Relaxed structures: P63/mmc Zr3Al3C5(0001) on Pm-3m Mg3NF3(100)

9 cells of Zr3Al3C5(0001) on 5 of Mg3NF3(100), with [1-100] along [011]; the film is strained by +2.1% and −1.8% in the plane and +0.0% along its normal. The learned potential PET-MAD placed the film on the substrate, for up to three pairs of terminations. DFT then relaxed up to 6 Å on each side of the interface, with the rest of the substrate held and the rest of the film rigid, and the same atoms of each slab alone.

The interface (27 Al, 45 C, 75 F, 75 Mg, 25 N and 27 Zr atoms), relaxed in r2SCAN+rVV10:
274
Lattice="4.1812 4.1812 0 -12.5437 8.3625 0 0 0 48" pbc="T T F"
F -0.005 2.088 7.419
F -2.097 4.179 7.418
F 2.084 4.179 7.418
F -8.367 6.27 7.419
F -4.186 6.27 7.419
F -0.005 6.27 7.419
F -10.459 8.361 7.418
F -6.278 8.361 7.418
F -2.097 8.361 7.418
F -8.367 10.451 7.419
Mg -2.094 2.087 7.488
Mg 2.087 2.087 7.488
Mg -6.276 6.268 7.488
Mg -2.094 6.268 7.488
Mg -6.276 10.449 7.488
N -2.094 2.088 9.541
Mg -0.004 2.087 9.516
N 2.087 2.088 9.541
Mg -2.096 4.179 9.514
Mg 2.085 4.179 9.514
Mg -8.366 6.269 9.516
N -6.275 6.269 9.541
Mg -4.185 6.269 9.516
N -2.094 6.269 9.541
Mg -0.003 6.269 9.516
Mg -10.458 8.36 9.514
Mg -6.277 8.36 9.514
Mg -2.096 8.36 9.514
Mg -8.366 10.45 9.516
N -6.275 10.451 9.541
F -4.185 4.179 9.553
F -0.003 4.179 9.553
F 4.178 4.179 9.553
F -8.366 8.361 9.553
F -4.185 8.361 9.553
Mg -2.092 2.089 11.632
F -0.002 2.089 11.633
Mg 2.089 2.089 11.632
F -2.094 4.18 11.633
F 2.087 4.18 11.633
F -8.365 6.271 11.633
Mg -6.273 6.271 11.632
F -4.183 6.271 11.633
Mg -2.092 6.271 11.632
F -0.002 6.271 11.633
F -10.457 8.361 11.633
F -6.276 8.361 11.633
F -2.094 8.361 11.633
F -8.365 10.452 11.633
Mg -6.273 10.452 11.632
F 0 0 13.728
N -2.091 2.091 13.728
Mg 0 2.091 13.728
N 2.091 2.091 13.728
Mg -6.272 4.181 13.728
F -4.181 4.181 13.728
Mg -2.091 4.181 13.728
F 0 4.181 13.728
Mg 2.091 4.181 13.728
Mg -8.362 6.272 13.728
N -6.272 6.272 13.728
Mg -4.181 6.272 13.728
N -2.091 6.272 13.728
Mg 0 6.272 13.728
Mg -10.453 8.363 13.728
F -8.362 8.363 13.728
Mg -6.272 8.363 13.728
F -4.181 8.363 13.728
Mg -8.362 10.453 13.728
N -6.272 10.453 13.728
Mg -2.091 2.091 15.819
F 0 2.091 15.819
Mg 2.091 2.091 15.819
F -6.272 4.181 15.819
F -2.091 4.181 15.819
F 2.091 4.181 15.819
F -8.362 6.272 15.819
Mg -6.272 6.272 15.819
F -4.181 6.272 15.819
Mg -2.091 6.272 15.819
F 0 6.272 15.819
F -10.453 8.363 15.819
F -6.272 8.363 15.819
F -8.362 10.453 15.819
Mg -6.272 10.453 15.819
F 0 0 17.91
N -2.091 2.091 17.91
Mg 0 2.091 17.91
N 2.091 2.091 17.91
Mg -6.272 4.181 17.91
F -4.181 4.181 17.91
Mg -2.091 4.181 17.91
F 0 4.181 17.91
Mg 2.091 4.181 17.91
Mg -8.362 6.272 17.91
N -6.272 6.272 17.91
Mg -4.181 6.272 17.91
N -2.091 6.272 17.91
Mg 0 6.272 17.91
Mg -10.453 8.363 17.91
F -8.362 8.363 17.91
Mg -6.272 8.363 17.91
F -4.181 8.363 17.91
Mg -8.362 10.453 17.91
N -6.272 10.453 17.91
Mg -2.091 2.091 20
F 0 2.091 20
Mg 2.091 2.091 20
F -6.272 4.181 20
F -2.091 4.181 20
F 2.091 4.181 20
F -8.362 6.272 20
Mg -6.272 6.272 20
F -4.181 6.272 20
Mg -2.091 6.272 20
F 0 6.272 20
F -10.453 8.363 20
F -6.272 8.363 20
F -8.362 10.453 20
Mg -6.272 10.453 20
F -0.005 0.004 22.113
N -2.085 2.084 22.122
Mg -0.001 2.093 22.117
N 2.084 2.096 22.123
F -4.178 4.177 22.109
Mg -2.09 4.179 22.106
F 0.003 4.177 22.112
Mg 2.093 4.18 22.117
Mg -8.368 6.27 22.078
N -6.274 6.27 22.084
Mg -4.179 6.273 22.095
N -2.083 6.268 22.088
Mg 0.006 6.265 22.103
Mg -10.46 8.368 22.103
F -8.366 8.366 22.109
Mg -6.271 8.364 22.095
F -4.184 8.36 22.068
Mg -2.092 8.357 22.078
Mg -8.365 10.453 22.107
N -6.276 10.46 22.089
Mg -2.064 2.055 24.245
Mg 2.055 2.118 24.246
F -2.087 4.191 24.189
F -8.393 6.236 24.158
Mg -6.323 6.222 24.155
F -0.001 6.224 24.2
F -4.147 6.297 24.173
Mg -2.08 6.32 24.175
F -2.128 8.332 24.158
F -10.501 8.362 24.201
F -6.247 8.397 24.174
F -8.353 10.457 24.19
Mg -6.224 10.463 24.177
F -0.002 2.102 24.282
F 2.101 4.179 24.282
F -4.248 4.178 26.04
F -8.365 8.295 26.043
F -0.049 0.064 26.243
F 0.062 4.133 26.243
Mg -2.236 4.227 26.194
N -6.286 6.257 26.182
Mg -4.233 6.275 26.233
Mg -6.267 8.309 26.237
Mg -8.317 10.306 26.196
Mg -0.017 6.175 26.272
N -2.089 6.266 26.322
Mg -10.552 8.346 26.272
F -4.19 8.354 26.339
N -6.279 10.456 26.324
N -2.17 2.178 26.401
Mg -6.268 4.203 26.417
Mg -8.34 6.276 26.422
N -10.367 10.375 26.401
Mg -0.048 2.149 26.548
Mg 2.148 4.136 26.547
Al -1.867 6.158 28.311
Al -6.389 10.682 28.312
Al -2.537 2.687 28.37
Al -9.864 10.013 28.369
C -3.079 4.669 28.779
C 0.058 5.782 28.823
C -10.944 8.424 28.824
Al -4.073 8.474 28.841
C -7.88 9.469 28.781
C -0.669 2.414 28.923
C 2.41 3.516 28.923
Al -4.977 5.215 28.89
C -8.68 6.173 28.857
Al -7.335 7.573 28.896
C -2.191 8.048 28.856
Al -0.272 0.521 29.006
Al 0.516 3.913 29.004
C -5.423 7.126 28.96
Al -3.027 4.745 30.766
Al 0.099 5.838 30.799
Al -8.744 6.184 30.83
Al -2.18 7.984 30.829
Al -10.89 8.464 30.799
Al -7.803 9.522 30.767
Al -0.82 2.458 30.873
Al 2.454 3.364 30.873
Al -5.427 7.119 30.906
C -0.294 0.593 31.639
C 0.589 3.891 31.64
C -4.949 5.237 31.64
C -7.31 7.599 31.638
C -2.64 2.934 31.714
C -1.719 6.185 31.716
C -4.033 8.513 31.687
C -9.613 9.907 31.715
C -6.362 10.828 31.716
Zr 1.087 2.008 33.125
Zr -4.481 3.421 33.128
Zr -1.231 4.351 33.125
Zr 2.006 5.271 33.125
Zr -6.819 5.726 33.12
Zr -3.549 6.656 33.129
Zr -9.125 8.065 33.128
Zr -5.889 8.996 33.129
Zr -8.195 11.314 33.126
C -0.779 2.476 34.424
C 2.473 3.405 34.424
C -3.102 4.799 34.424
C 0.151 5.728 34.424
C -8.677 6.193 34.424
C -5.425 7.122 34.424
C -2.172 8.051 34.424
C -10.999 8.515 34.424
C -7.747 9.445 34.424
Zr -0.318 0.613 35.81
Zr -2.64 2.936 35.81
Zr 0.612 3.865 35.81
Zr -4.963 5.259 35.81
Zr -1.711 6.188 35.81
Zr -7.286 7.582 35.81
Zr -4.034 8.511 35.81
Zr -9.609 9.905 35.81
Zr -6.357 10.834 35.81
C 1.073 2.004 37.208
C -4.502 3.398 37.208
C -1.25 4.327 37.208
C 2.002 5.256 37.208
C -6.825 5.721 37.208
C -3.573 6.65 37.208
C -9.148 8.043 37.208
C -5.896 8.973 37.208
C -8.219 11.296 37.208
Zr -0.798 2.458 38.416
Zr 2.454 3.387 38.416
Zr -3.121 4.781 38.416
Zr 0.131 5.71 38.416
Zr -8.696 6.175 38.416
Zr -5.444 7.104 38.416
Zr -2.192 8.033 38.416
Zr -11.019 8.498 38.416
Zr -7.767 9.427 38.416
C -0.298 0.632 40.197
C -2.621 2.955 40.197
C 0.631 3.884 40.197
C -4.944 5.277 40.197
C -1.692 6.207 40.197
C -7.267 7.6 40.197
C -4.015 8.53 40.197
C -9.59 9.923 40.197
C -6.337 10.852 40.197
Al 1.08 2.01 40.633
Al -4.495 3.404 40.633
Al -1.242 4.333 40.633
Al 2.01 5.263 40.633
Al -6.817 5.727 40.633
Al -3.565 6.656 40.633
Al -9.14 8.05 40.633
Al -5.888 8.979 40.633
Al -8.211 11.302 40.633

The strained slab of P63/mmc Zr3Al3C5(0001) alone (27 Al, 45 C and 27 Zr atoms), relaxed in r2SCAN+rVV10:
99
Lattice="4.1812 4.1812 0 -12.5437 8.3625 0 0 0 25.6" pbc="T T F"
Al -0.345 0.592 6.813
Al -2.668 2.915 6.813
Al 0.584 3.844 6.813
Al -4.991 5.238 6.813
Al -1.739 6.167 6.813
Al -7.314 7.561 6.813
Al -4.062 8.49 6.813
Al -9.637 9.884 6.813
Al -6.385 10.813 6.813
C -0.782 2.478 7.007
C 2.47 3.407 7.007
C -3.105 4.801 7.007
C 0.147 5.73 7.007
C -8.68 6.195 7.007
C -5.428 7.124 7.007
C -2.176 8.053 7.007
C -11.003 8.517 7.007
C -7.751 9.447 7.007
Al -0.792 2.466 8.977
Al 2.46 3.395 8.977
Al -3.115 4.788 8.977
Al 0.137 5.718 8.977
Al -8.69 6.182 8.977
Al -5.438 7.111 8.977
Al -2.186 8.04 8.977
Al -11.013 8.505 8.977
Al -7.761 9.434 8.977
C -0.323 0.611 9.854
C -2.646 2.934 9.854
C 0.606 3.863 9.854
C -4.969 5.257 9.854
C -1.717 6.186 9.854
C -7.292 7.58 9.854
C -4.04 8.509 9.854
C -9.615 9.903 9.854
C -6.363 10.832 9.854
Zr 1.084 2.016 11.279
Zr -4.491 3.409 11.279
Zr -1.239 4.338 11.279
Zr 2.013 5.268 11.279
Zr -6.814 5.732 11.279
Zr -3.562 6.661 11.279
Zr -9.137 8.055 11.279
Zr -5.885 8.984 11.279
Zr -8.208 11.307 11.279
C -0.783 2.472 12.587
C 2.469 3.401 12.587
C -3.106 4.795 12.587
C 0.146 5.724 12.587
C -8.681 6.189 12.587
C -5.429 7.118 12.587
C -2.177 8.047 12.587
C -11.004 8.511 12.587
C -7.752 9.441 12.587
Zr -0.322 0.609 13.973
Zr -2.645 2.932 13.973
Zr 0.607 3.861 13.973
Zr -4.968 5.255 13.973
Zr -1.716 6.184 13.973
Zr -7.291 7.578 13.973
Zr -4.039 8.507 13.973
Zr -9.614 9.9 13.973
Zr -6.362 10.83 13.973
C 1.068 2 15.371
C -4.507 3.394 15.371
C -1.255 4.323 15.371
C 1.997 5.252 15.371
C -6.83 5.716 15.371
C -3.578 6.646 15.371
C -9.153 8.039 15.371
C -5.901 8.969 15.371
C -8.223 11.291 15.371
Zr -0.803 2.454 16.578
Zr 2.45 3.383 16.578
Zr -3.125 4.777 16.578
Zr 0.127 5.706 16.578
Zr -8.7 6.171 16.578
Zr -5.448 7.1 16.578
Zr -2.196 8.029 16.578
Zr -11.023 8.493 16.578
Zr -7.771 9.423 16.578
C -0.303 0.628 18.36
C -2.626 2.95 18.36
C 0.627 3.88 18.36
C -4.948 5.273 18.36
C -1.696 6.203 18.36
C -7.271 7.596 18.36
C -4.019 8.525 18.36
C -9.594 9.919 18.36
C -6.342 10.848 18.36
Al 1.076 2.006 18.796
Al -4.499 3.4 18.796
Al -1.247 4.329 18.796
Al 2.005 5.259 18.796
Al -6.822 5.723 18.796
Al -3.57 6.652 18.796
Al -9.145 8.046 18.796
Al -5.893 8.975 18.796
Al -8.216 11.298 18.796

The strained slab of P63/mmc Zr3Al3C5(0001) alone (27 Al, 45 C and 27 Zr atoms), relaxed in r2SCAN+rVV10:
99
Lattice="4.1812 4.1812 0 -12.5437 8.3625 0 0 0 25.6" pbc="T T F"
Al -1.765 2.023 6.813
Al 1.486 2.952 6.812
Al -4.089 4.346 6.812
Al -0.837 5.275 6.813
Al -6.412 6.669 6.813
Al -3.159 7.598 6.813
Al -11.987 8.062 6.813
Al -8.734 8.992 6.812
Al -5.482 9.921 6.813
C 0.105 1.569 7.322
C -2.219 3.892 7.322
C 1.033 4.822 7.322
C -7.794 5.286 7.322
C -4.542 6.216 7.322
C -1.289 7.144 7.322
C -10.117 7.609 7.322
C -6.864 8.538 7.322
C -9.188 10.861 7.322
Zr -3.645 2.466 9.054
Zr -0.393 3.396 9.054
Zr 2.859 4.325 9.054
Zr -5.968 4.789 9.054
Zr -2.716 5.718 9.054
Zr -8.291 7.112 9.054
Zr -5.039 8.041 9.054
Zr -10.614 9.435 9.054
Zr -7.362 10.364 9.054
C -1.776 2.013 10.261
C 1.476 2.942 10.261
C -4.099 4.336 10.261
C -0.847 5.265 10.261
C -6.422 6.659 10.261
C -3.17 7.588 10.261
C -11.997 8.053 10.261
C -8.745 8.982 10.261
C -5.493 9.911 10.261
Zr 0.083 1.549 11.661
Zr -2.24 3.872 11.661
Zr 1.012 4.801 11.661
Zr -7.815 5.266 11.661
Zr -4.563 6.195 11.661
Zr -1.311 7.124 11.661
Zr -10.138 7.589 11.661
Zr -6.886 8.518 11.661
Zr -9.209 10.841 11.661
C -3.639 2.475 13.048
C -0.387 3.404 13.048
C 2.866 4.333 13.048
C -5.962 4.798 13.048
C -2.709 5.727 13.048
C -8.284 7.121 13.048
C -5.032 8.05 13.048
C -10.607 9.443 13.048
C -7.355 10.373 13.048
Zr -1.77 2.021 14.3
Zr 1.482 2.95 14.3
Zr -4.093 4.343 14.3
Zr -0.841 5.273 14.3
Zr -6.416 6.666 14.3
Zr -3.164 7.596 14.3
Zr -11.991 8.06 14.3
Zr -8.739 8.989 14.3
Zr -5.487 9.918 14.3
C 0.076 1.546 15.728
C -2.247 3.869 15.728
C 1.006 4.798 15.728
C -7.822 5.263 15.728
C -4.569 6.192 15.728
C -1.317 7.121 15.728
C -10.144 7.586 15.728
C -6.892 8.515 15.728
C -9.215 10.838 15.728
Al -3.639 2.477 16.605
Al -0.387 3.406 16.605
Al 2.865 4.336 16.605
Al -5.962 4.8 16.605
Al -2.71 5.729 16.605
Al -8.285 7.123 16.605
Al -5.033 8.052 16.605
Al -10.608 9.446 16.605
Al -7.356 10.375 16.605
C -3.639 2.483 18.572
C -0.387 3.412 18.572
C 2.865 4.342 18.572
C -5.962 4.806 18.572
C -2.71 5.735 18.572
C -8.285 7.129 18.572
C -5.033 8.058 18.572
C -10.608 9.452 18.572
C -7.356 10.381 18.572
Al 0.056 1.532 18.771
Al -2.267 3.855 18.771
Al 0.985 4.785 18.771
Al -7.842 5.249 18.771
Al -4.59 6.178 18.771
Al -1.338 7.107 18.771
Al -10.165 7.572 18.771
Al -6.913 8.501 18.771
Al -9.236 10.824 18.771

The interface (27 Al, 45 C, 75 F, 75 Mg, 25 N and 27 Zr atoms), relaxed in r2SCAN+rVV10:
274
Lattice="4.1812 4.1812 0 -12.5437 8.3625 0 0 0 48" pbc="T T F"
F -4.186 4.178 7.328
F -0.004 4.178 7.328
F 4.177 4.178 7.328
F -8.367 8.36 7.328
F -4.186 8.36 7.328
Mg -0.005 2.087 7.538
Mg -2.096 4.178 7.539
Mg 2.086 4.178 7.539
Mg -8.368 6.269 7.538
Mg -4.186 6.269 7.538
Mg -0.005 6.269 7.538
Mg -10.458 8.359 7.539
Mg -6.277 8.359 7.539
Mg -2.096 8.359 7.539
Mg -8.368 10.45 7.538
N -2.096 2.088 7.577
N 2.085 2.088 7.577
N -6.277 6.269 7.577
N -2.096 6.269 7.577
N -6.277 10.45 7.577
Mg -2.095 2.088 9.669
F -0.003 2.087 9.676
Mg 2.087 2.088 9.669
F -2.095 4.179 9.676
F 2.086 4.179 9.676
F -8.366 6.269 9.676
Mg -6.276 6.269 9.669
F -4.184 6.269 9.676
Mg -2.095 6.269 9.669
F -0.003 6.269 9.676
F -10.458 8.36 9.676
F -6.277 8.36 9.676
F -2.095 8.36 9.676
F -8.366 10.45 9.676
Mg -6.276 10.45 9.669
F 0 0 11.782
N -2.091 2.09 11.778
Mg -0.001 2.089 11.771
N 2.09 2.09 11.778
F -4.182 4.181 11.782
Mg -2.091 4.18 11.77
F 0 4.181 11.782
Mg 2.091 4.18 11.77
Mg -8.363 6.27 11.771
N -6.272 6.271 11.778
Mg -4.182 6.27 11.771
N -2.091 6.271 11.778
Mg -0.001 6.27 11.771
Mg -10.453 8.361 11.77
F -8.363 8.362 11.782
Mg -6.272 8.361 11.77
F -4.182 8.362 11.782
Mg -2.091 8.361 11.77
Mg -8.363 10.451 11.771
N -6.272 10.452 11.778
Mg -2.091 2.091 13.873
F 0 2.091 13.873
Mg 2.091 2.091 13.873
F -6.272 4.181 13.873
F -2.091 4.181 13.873
F 2.091 4.181 13.873
F -8.362 6.272 13.873
Mg -6.272 6.272 13.873
F -4.181 6.272 13.873
Mg -2.091 6.272 13.873
F 0 6.272 13.873
F -10.453 8.363 13.873
F -6.272 8.363 13.873
F -8.362 10.453 13.873
Mg -6.272 10.453 13.873
F 0 0 15.963
N -2.091 2.091 15.963
Mg 0 2.091 15.963
N 2.091 2.091 15.963
Mg -6.272 4.181 15.963
F -4.181 4.181 15.963
Mg -2.091 4.181 15.963
F 0 4.181 15.963
Mg 2.091 4.181 15.963
Mg -8.362 6.272 15.963
N -6.272 6.272 15.963
Mg -4.181 6.272 15.963
N -2.091 6.272 15.963
Mg 0 6.272 15.963
Mg -10.453 8.363 15.963
F -8.362 8.363 15.963
Mg -6.272 8.363 15.963
F -4.181 8.363 15.963
Mg -8.362 10.453 15.963
N -6.272 10.453 15.963
Mg -2.091 2.091 18.054
F 0 2.091 18.054
Mg 2.091 2.091 18.054
F -6.272 4.181 18.054
F -2.091 4.181 18.054
F 2.091 4.181 18.054
F -8.362 6.272 18.054
Mg -6.272 6.272 18.054
F -4.181 6.272 18.054
Mg -2.091 6.272 18.054
F 0 6.272 18.054
F -10.453 8.363 18.054
F -6.272 8.363 18.054
F -8.362 10.453 18.054
Mg -6.272 10.453 18.054
F 0 0 20.145
N -2.091 2.091 20.145
Mg 0 2.091 20.145
N 2.091 2.091 20.145
Mg -6.272 4.181 20.145
F -4.181 4.181 20.145
Mg -2.091 4.181 20.145
F 0 4.181 20.145
Mg 2.091 4.181 20.145
Mg -8.362 6.272 20.145
N -6.272 6.272 20.145
Mg -4.181 6.272 20.145
N -2.091 6.272 20.145
Mg 0 6.272 20.145
Mg -10.453 8.363 20.145
F -8.362 8.363 20.145
Mg -6.272 8.363 20.145
F -4.181 8.363 20.145
Mg -8.362 10.453 20.145
N -6.272 10.453 20.145
F -0.028 2.113 22.242
Mg 2.073 2.082 22.231
F -8.375 6.266 22.215
Mg -6.279 6.254 22.23
F -10.458 8.349 22.215
F -2.068 8.334 22.242
F -6.275 8.365 22.233
F -8.36 10.45 22.234
Mg -6.276 10.449 22.227
Mg -2.104 2.119 22.268
F -2.089 4.189 22.285
F 2.077 4.2 22.256
F -4.162 6.258 22.256
Mg -2.062 6.257 22.268
F 0.009 6.273 22.285
F -0.003 0.003 24.276
Mg 0.008 2.106 24.337
Mg -6.256 4.189 24.337
Mg 2.097 4.157 24.314
N -6.308 6.246 24.306
Mg -8.364 6.265 24.284
Mg -4.204 6.277 24.314
Mg -6.274 8.337 24.306
Mg -10.459 8.36 24.285
F -8.371 8.353 24.298
F -4.177 8.359 24.275
N -10.478 10.416 24.306
Mg -8.387 10.45 24.306
N -6.257 10.467 24.34
N -2.081 2.108 24.435
F -4.155 4.179 24.381
Mg -2.087 4.199 24.441
F -0.001 4.207 24.381
N -2.072 6.28 24.435
Mg 0.018 6.275 24.439
F 2.199 4.072 26.294
F -4.289 6.38 26.295
F -6.222 8.28 26.259
F -8.443 10.502 26.259
F 0.058 2.232 26.416
F -6.13 4.238 26.415
Mg -6.413 10.31 26.409
Mg 2.108 2.116 26.482
Mg -6.245 6.287 26.481
Mg -1.861 1.794 26.556
Mg -2.385 6.5 26.556
F -8.281 6.3 26.823
F -10.422 8.44 26.821
F -2.253 4.516 26.909
F 0.338 6.103 26.911
Al -8.11 6.396 28.738
Al -10.325 8.612 28.737
Al -0.073 2.692 28.793
Al 3.184 3.648 28.827
Al -5.667 4.105 28.793
Al -2.424 4.835 28.761
Al 0.657 5.935 28.761
Al -4.71 7.362 28.826
Al -7.092 9.63 28.844
C -1.557 1.369 28.949
C -2.808 6.802 28.947
C 1.829 2.205 28.992
C -6.154 6.006 28.994
C -8.494 8.227 29.444
C -3.861 3.606 29.46
C -0.572 4.498 29.459
C -5.193 9.17 29.512
C -7.551 11.529 29.513
Zr -1.999 3.142 31.042
Zr -1.036 6.361 31.041
Zr -6.641 7.794 31.024
Zr -8.926 10.081 31.025
Zr 0.343 0.735 31.088
Zr 1.204 4.031 31.055
Zr -4.327 5.382 31.055
Zr -9.895 6.826 31.056
Zr -3.442 8.702 31.087
C -0.116 2.653 32.25
C 3.125 3.603 32.263
C -5.706 4.062 32.25
C -2.47 4.968 32.26
C 0.791 5.889 32.258
C -8.012 6.349 32.281
C -4.755 7.304 32.26
C -10.372 8.711 32.28
C -7.11 9.611 32.278
Zr -1.534 1.257 33.663
Zr 1.736 2.185 33.663
Zr -3.838 3.58 33.669
Zr -0.598 4.519 33.669
Zr -6.175 5.912 33.662
Zr -2.919 6.825 33.664
Zr -8.492 8.226 33.663
Zr -5.245 9.159 33.681
Zr -7.561 11.474 33.681
C 0.329 0.79 35.053
C -1.994 3.113 35.053
C 1.258 4.042 35.053
C -4.317 5.436 35.053
C -1.065 6.365 35.053
C -9.892 6.83 35.053
C -6.64 7.759 35.053
C -3.388 8.688 35.053
C -8.963 10.082 35.053
Zr -0.126 2.659 36.305
Zr 3.126 3.588 36.305
Zr -5.701 4.053 36.305
Zr -2.449 4.982 36.305
Zr 0.803 5.911 36.305
Zr -8.024 6.376 36.305
Zr -4.772 7.305 36.305
Zr -10.347 8.698 36.305
Zr -7.094 9.628 36.305
C -1.531 1.256 37.733
C 1.721 2.185 37.733
C -3.854 3.578 37.733
C -0.602 4.508 37.733
C -6.177 5.901 37.733
C -2.925 6.83 37.733
C -8.5 8.224 37.733
C -5.248 9.153 37.733
C -7.571 11.476 37.733
Al 0.328 0.793 38.61
Al -1.995 3.116 38.61
Al 1.257 4.045 38.61
Al -4.318 5.439 38.61
Al -1.065 6.368 38.61
Al -9.893 6.832 38.61
Al -6.641 7.762 38.61
Al -3.388 8.691 38.61
Al -8.963 10.084 38.61
C 0.328 0.799 40.577
C -1.995 3.122 40.577
C 1.258 4.051 40.577
C -4.317 5.444 40.577
C -1.065 6.374 40.577
C -9.892 6.838 40.577
C -6.64 7.768 40.577
C -3.388 8.697 40.577
C -8.963 10.09 40.577
Al -1.552 1.242 40.776
Al 1.7 2.171 40.776
Al -3.875 3.565 40.776
Al -0.623 4.494 40.776
Al -6.198 5.888 40.776
Al -2.946 6.817 40.776
Al -8.521 8.21 40.776
Al -5.269 9.139 40.776
Al -7.591 11.463 40.776
